Relaxed structures from a DFT study of AlMe2Cl adsorbed on bare Cu(100)

They can include metastable forms and reference structures, such as a clean host or a free molecule. Learned potentials proposed many of the starting structures, and made any amorphous part.

A slab (AlC2ClCu64H6), relaxed in r2SCAN+rVV10 with the first 32 atoms held:
74
Lattice="10.07 0 0 0 10.07 0 0 0 26" pbc="T T F"
Cu 1.259 1.259 5
Cu 3.776 1.259 5
Cu 6.294 1.259 5
Cu 8.811 1.259 5
Cu 1.259 3.776 5
Cu 3.776 3.776 5
Cu 6.294 3.776 5
Cu 8.811 3.776 5
Cu 1.259 6.294 5
Cu 3.776 6.294 5
Cu 6.294 6.294 5
Cu 8.811 6.294 5
Cu 1.259 8.811 5
Cu 3.776 8.811 5
Cu 6.294 8.811 5
Cu 8.811 8.811 5
Cu 0 0 6.78
Cu 2.518 0 6.78
Cu 5.035 0 6.78
Cu 7.553 0 6.78
Cu 0 2.518 6.78
Cu 2.518 2.518 6.78
Cu 5.035 2.518 6.78
Cu 7.553 2.518 6.78
Cu 0 5.035 6.78
Cu 2.518 5.035 6.78
Cu 5.035 5.035 6.78
Cu 7.553 5.035 6.78
Cu 0 7.553 6.78
Cu 2.518 7.553 6.78
Cu 5.035 7.553 6.78
Cu 7.553 7.553 6.78
Cu 3.768 6.293 8.55
Cu 1.267 1.261 8.566
Cu 3.77 1.258 8.568
Cu 6.289 1.254 8.565
Cu 8.817 1.257 8.566
Cu 1.257 3.772 8.565
Cu 3.778 3.775 8.571
Cu 6.303 3.785 8.583
Cu 8.792 3.8 8.597
Cu 1.253 6.296 8.563
Cu 6.327 6.291 8.6
Cu 8.792 6.292 8.614
Cu 1.259 8.817 8.569
Cu 3.783 8.808 8.575
Cu 6.301 8.807 8.576
Cu 8.806 8.802 8.582
Cu 0.012 0.012 10.292
Cu 2.518 -0.001 10.309
Cu 5.03 -0.001 10.295
Cu 7.554 0.029 10.312
Cu 0.003 2.516 10.292
Cu 2.516 2.519 10.308
Cu 5.034 2.518 10.296
Cu 7.549 2.485 10.288
Cu 0.025 5.037 10.296
Cu 2.514 5.037 10.298
Cu 5.013 5.05 10.298
Cu 2.519 7.55 10.298
Cu 5.025 7.519 10.306
Cu 0.031 7.554 10.304
Cu 7.548 7.58 10.387
Cu 7.52 5.015 10.474
H 8.28 4.207 12.28
Al 6.307 6.291 12.348
Cl 7.706 8.067 12.693
C 7.46 4.704 12.825
H 6.789 3.911 13.163
H 4.204 7.447 13.3
H 4.031 5.694 13.391
C 4.741 6.517 13.506
H 7.964 5.147 13.695
H 5.069 6.545 14.552

A slab (AlC2ClCu64H6), relaxed in r2SCAN+rVV10 with the first 32 atoms held:
74
Lattice="10.07 0 0 0 10.07 0 0 0 26" pbc="T T F"
Cu 1.259 1.259 5
Cu 3.776 1.259 5
Cu 6.294 1.259 5
Cu 8.811 1.259 5
Cu 1.259 3.776 5
Cu 3.776 3.776 5
Cu 6.294 3.776 5
Cu 8.811 3.776 5
Cu 1.259 6.294 5
Cu 3.776 6.294 5
Cu 6.294 6.294 5
Cu 8.811 6.294 5
Cu 1.259 8.811 5
Cu 3.776 8.811 5
Cu 6.294 8.811 5
Cu 8.811 8.811 5
Cu 0 0 6.78
Cu 2.518 0 6.78
Cu 5.035 0 6.78
Cu 7.553 0 6.78
Cu 0 2.518 6.78
Cu 2.518 2.518 6.78
Cu 5.035 2.518 6.78
Cu 7.553 2.518 6.78
Cu 0 5.035 6.78
Cu 2.518 5.035 6.78
Cu 5.035 5.035 6.78
Cu 7.553 5.035 6.78
Cu 0 7.553 6.78
Cu 2.518 7.553 6.78
Cu 5.035 7.553 6.78
Cu 7.553 7.553 6.78
Cu 1.251 6.293 8.549
Cu 1.253 1.258 8.567
Cu 3.771 1.254 8.565
Cu 6.3 1.257 8.565
Cu 8.82 1.261 8.566
Cu 1.261 3.775 8.571
Cu 3.786 3.786 8.583
Cu 6.275 3.8 8.597
Cu 8.809 3.772 8.565
Cu 3.81 6.291 8.601
Cu 6.274 6.292 8.614
Cu 8.806 6.296 8.563
Cu 1.265 8.809 8.574
Cu 3.784 8.808 8.576
Cu 6.289 8.802 8.582
Cu 8.812 8.817 8.569
Cu 0.001 -0.001 10.309
Cu 2.512 -0.001 10.295
Cu 5.037 0.029 10.312
Cu 7.564 0.012 10.292
Cu 2.516 2.518 10.296
Cu 5.032 2.485 10.288
Cu 7.555 2.516 10.292
Cu 10.069 2.519 10.308
Cu 7.578 5.037 10.296
Cu 10.067 5.037 10.298
Cu 2.495 5.05 10.297
Cu 0.002 7.55 10.298
Cu 2.508 7.52 10.305
Cu 7.583 7.554 10.304
Cu 5.031 7.581 10.387
Cu 5.003 5.015 10.475
H 5.754 4.196 12.28
Al 3.788 6.294 12.346
Cl 5.188 8.069 12.694
C 4.94 4.705 12.822
H 4.262 3.92 13.166
H 1.686 7.447 13.306
H 1.516 5.694 13.39
C 2.225 6.518 13.508
H 5.449 5.148 13.688
H 2.555 6.541 14.553

A slab (AlC2ClCu64H6), relaxed in r2SCAN+rVV10 with the first 32 atoms held:
74
Lattice="10.07 0 0 0 10.07 0 0 0 26" pbc="T T F"
Cu 1.259 1.259 5
Cu 3.776 1.259 5
Cu 6.294 1.259 5
Cu 8.811 1.259 5
Cu 1.259 3.776 5
Cu 3.776 3.776 5
Cu 6.294 3.776 5
Cu 8.811 3.776 5
Cu 1.259 6.294 5
Cu 3.776 6.294 5
Cu 6.294 6.294 5
Cu 8.811 6.294 5
Cu 1.259 8.811 5
Cu 3.776 8.811 5
Cu 6.294 8.811 5
Cu 8.811 8.811 5
Cu 0 0 6.78
Cu 2.518 0 6.78
Cu 5.035 0 6.78
Cu 7.553 0 6.78
Cu 0 2.518 6.78
Cu 2.518 2.518 6.78
Cu 5.035 2.518 6.78
Cu 7.553 2.518 6.78
Cu 0 5.035 6.78
Cu 2.518 5.035 6.78
Cu 5.035 5.035 6.78
Cu 7.553 5.035 6.78
Cu 0 7.553 6.78
Cu 2.518 7.553 6.78
Cu 5.035 7.553 6.78
Cu 7.553 7.553 6.78
Cu 1.264 1.264 8.568
Cu 3.772 1.258 8.568
Cu 6.293 1.253 8.568
Cu 8.816 1.257 8.57
Cu 1.258 3.772 8.568
Cu 3.777 3.777 8.575
Cu 6.295 3.772 8.564
Cu 8.803 3.788 8.584
Cu 1.253 6.293 8.569
Cu 3.772 6.295 8.564
Cu 6.309 6.309 8.588
Cu 8.804 6.3 8.591
Cu 1.257 8.816 8.571
Cu 3.788 8.803 8.583
Cu 6.3 8.804 8.591
Cu 8.805 8.804 8.585
Cu 0.015 0.015 10.294
Cu 2.519 0 10.304
Cu 5.032 0.006 10.298
Cu 7.554 0.029 10.313
Cu 0 2.519 10.304
Cu 2.517 2.517 10.31
Cu 5.036 2.517 10.3
Cu 7.551 2.508 10.298
Cu 0.006 5.032 10.298
Cu 2.517 5.036 10.301
Cu 5.038 5.039 10.299
Cu 0.029 7.554 10.315
Cu 2.509 7.551 10.299
Cu 7.519 5.024 10.353
Cu 5.025 7.52 10.352
Cu 7.551 7.552 10.386
Al 6.326 6.329 12.417
Cl 7.952 7.933 12.665
H 8.002 4.285 12.75
H 4.309 8.028 12.769
H 6.357 3.877 13.245
C 7.091 4.687 13.209
C 4.696 7.108 13.22
H 3.876 6.386 13.25
H 7.358 4.957 14.239
H 4.971 7.362 14.253

A slab (AlC2ClCu64H6), relaxed in r2SCAN+rVV10 with the first 32 atoms held:
74
Lattice="10.07 0 0 0 10.07 0 0 0 26" pbc="T T F"
Cu 1.259 1.259 5
Cu 3.776 1.259 5
Cu 6.294 1.259 5
Cu 8.811 1.259 5
Cu 1.259 3.776 5
Cu 3.776 3.776 5
Cu 6.294 3.776 5
Cu 8.811 3.776 5
Cu 1.259 6.294 5
Cu 3.776 6.294 5
Cu 6.294 6.294 5
Cu 8.811 6.294 5
Cu 1.259 8.811 5
Cu 3.776 8.811 5
Cu 6.294 8.811 5
Cu 8.811 8.811 5
Cu 0 0 6.78
Cu 2.518 0 6.78
Cu 5.035 0 6.78
Cu 7.553 0 6.78
Cu 0 2.518 6.78
Cu 2.518 2.518 6.78
Cu 5.035 2.518 6.78
Cu 7.553 2.518 6.78
Cu 0 5.035 6.78
Cu 2.518 5.035 6.78
Cu 5.035 5.035 6.78
Cu 7.553 5.035 6.78
Cu 0 7.553 6.78
Cu 2.518 7.553 6.78
Cu 5.035 7.553 6.78
Cu 7.553 7.553 6.78
Cu 1.248 1.249 8.548
Cu 3.793 1.265 8.569
Cu 6.282 1.277 8.591
Cu 8.81 1.254 8.57
Cu 1.266 3.791 8.568
Cu 3.797 3.785 8.603
Cu 6.265 3.776 8.617
Cu 8.809 3.778 8.559
Cu 1.276 6.283 8.593
Cu 3.774 6.282 8.586
Cu 6.284 6.283 8.582
Cu 8.816 6.3 8.563
Cu 1.251 8.81 8.568
Cu 3.771 8.806 8.56
Cu 6.304 8.816 8.559
Cu 8.815 8.809 8.57
Cu 0.002 0.004 10.308
Cu 2.52 0.002 10.294
Cu 0.001 2.522 10.296
Cu 2.486 2.489 10.261
Cu 7.58 2.521 10.29
Cu 7.578 5.038 10.301
Cu 10.057 5.032 10.305
Cu 2.509 7.576 10.294
Cu 5.047 7.591 10.288
Cu 7.553 7.552 10.297
Cu 10.067 7.551 10.309
Cu 5.031 10.041 10.291
Cu 7.555 10.066 10.3
Cu 5.006 2.492 10.446
Cu 2.491 5 10.39
Cu 5.079 5.083 10.395
H 6.211 2.253 12.257
Al 3.499 3.09 12.427
Cl 3.814 5.366 12.505
C 5.305 2.342 12.877
H 5.124 1.348 13.297
H 1.17 3.194 13.509
H 1.83 1.563 13.63
C 2.083 2.624 13.694
H 5.601 3.024 13.686
H 2.412 2.833 14.717

A slab (AlC2ClCu64H6), relaxed in rev-vdW-DF2 with the first 32 atoms held:
74
Lattice="10.204 0 0 0 10.204 0 0 0 26.3458" pbc="T T F"
Cu 1.276 1.276 5.066
Cu 3.826 1.276 5.066
Cu 6.378 1.276 5.066
Cu 8.928 1.276 5.066
Cu 1.276 3.826 5.066
Cu 3.826 3.826 5.066
Cu 6.378 3.826 5.066
Cu 8.928 3.826 5.066
Cu 1.276 6.378 5.066
Cu 3.826 6.378 5.066
Cu 6.378 6.378 5.066
Cu 8.928 6.378 5.066
Cu 1.276 8.928 5.066
Cu 3.826 8.928 5.066
Cu 6.378 8.928 5.066
Cu 8.928 8.928 5.066
Cu 0 0 6.87
Cu 2.551 0 6.87
Cu 5.102 0 6.87
Cu 7.653 0 6.87
Cu 0 2.551 6.87
Cu 2.551 2.551 6.87
Cu 5.102 2.551 6.87
Cu 7.653 2.551 6.87
Cu 0 5.102 6.87
Cu 2.551 5.102 6.87
Cu 5.102 5.102 6.87
Cu 7.653 5.102 6.87
Cu 0 7.653 6.87
Cu 2.551 7.653 6.87
Cu 5.102 7.653 6.87
Cu 7.653 7.653 6.87
Cu 1.28 1.281 8.679
Cu 3.822 1.276 8.678
Cu 6.376 1.272 8.676
Cu 8.934 1.274 8.678
Cu 1.277 3.822 8.68
Cu 3.828 3.828 8.685
Cu 6.375 3.823 8.671
Cu 8.923 3.836 8.689
Cu 1.27 6.374 8.678
Cu 3.824 6.378 8.675
Cu 6.392 6.396 8.694
Cu 8.921 6.386 8.699
Cu 1.273 8.934 8.679
Cu 3.838 8.921 8.691
Cu 6.386 8.918 8.705
Cu 8.918 8.918 8.698
Cu 0.01 0.01 10.428
Cu 2.552 0 10.437
Cu 5.101 0.006 10.431
Cu 7.653 0.03 10.439
Cu 7.653 2.547 10.43
Cu -0.001 2.552 10.44
Cu 2.551 2.551 10.446
Cu 5.102 2.551 10.434
Cu 0.001 5.098 10.434
Cu 2.552 5.103 10.436
Cu 5.112 5.111 10.438
Cu 0.028 7.653 10.442
Cu 2.54 7.652 10.427
Cu 7.623 5.092 10.459
Cu 5.091 7.622 10.482
Cu 7.65 7.648 10.537
Al 6.27 6.409 12.619
Cl 8.037 7.858 12.861
H 4.428 8.339 12.919
H 7.755 4.268 13.079
H 6.034 3.939 13.392
H 3.806 6.736 13.387
C 4.703 7.374 13.373
C 6.821 4.705 13.466
H 4.995 7.589 14.419
H 6.984 4.933 14.536

A slab (AlC2ClCu64H6), relaxed in vdW-DF2 with the first 32 atoms held:
74
Lattice="10.6168 0 0 0 10.6168 0 0 0 27.4118" pbc="T T F"
Cu 1.327 1.327 5.271
Cu 3.981 1.327 5.271
Cu 6.636 1.327 5.271
Cu 9.289 1.327 5.271
Cu 1.327 3.981 5.271
Cu 3.981 3.981 5.271
Cu 6.636 3.981 5.271
Cu 9.289 3.981 5.271
Cu 1.327 6.636 5.271
Cu 3.981 6.636 5.271
Cu 6.636 6.636 5.271
Cu 9.289 6.636 5.271
Cu 1.327 9.289 5.271
Cu 3.981 9.289 5.271
Cu 6.636 9.289 5.271
Cu 9.289 9.289 5.271
Cu 0 0 7.148
Cu 2.655 0 7.148
Cu 5.308 0 7.148
Cu 7.963 0 7.148
Cu 0 2.655 7.148
Cu 2.655 2.655 7.148
Cu 5.308 2.655 7.148
Cu 7.963 2.655 7.148
Cu 0 5.308 7.148
Cu 2.655 5.308 7.148
Cu 5.308 5.308 7.148
Cu 7.963 5.308 7.148
Cu 0 7.963 7.148
Cu 2.655 7.963 7.148
Cu 5.308 7.963 7.148
Cu 7.963 7.963 7.148
Cu 1.331 1.329 9.029
Cu 3.977 1.33 9.029
Cu 6.632 1.326 9.025
Cu 9.293 1.326 9.026
Cu 1.328 3.979 9.03
Cu 3.981 3.98 9.032
Cu 6.633 3.981 9.016
Cu 9.292 3.982 9.019
Cu 1.325 6.632 9.025
Cu 3.984 6.632 9.025
Cu 6.653 6.652 9.05
Cu 1.326 9.297 9.025
Cu 3.981 9.297 9.024
Cu 9.272 6.65 9.052
Cu 6.653 9.274 9.059
Cu 9.272 9.273 9.06
Cu 0.005 0.006 10.848
Cu 2.654 0.001 10.849
Cu 5.304 0.007 10.848
Cu 7.963 0.036 10.841
Cu 0.001 2.649 10.846
Cu 5.308 2.649 10.846
Cu 7.962 2.659 10.846
Cu 2.655 5.31 10.847
Cu 5.314 5.308 10.833
Cu 10.615 5.308 10.832
Cu 0.042 7.97 10.838
Cu 5.265 7.972 10.835
Cu 2.654 2.654 10.859
Cu 7.958 5.268 10.89
Cu 2.654 7.964 10.851
Cu 7.962 7.948 10.973
Cl 7.954 7.963 13.514
Al 7.891 5.695 13.564
H 10.482 5.42 13.724
H 5.287 5.559 13.714
H 9.672 3.882 14.066
H 6.014 3.985 14.074
C 9.613 4.965 14.209
C 6.13 5.065 14.206
H 9.694 5.167 15.284
H 6.055 5.281 15.279
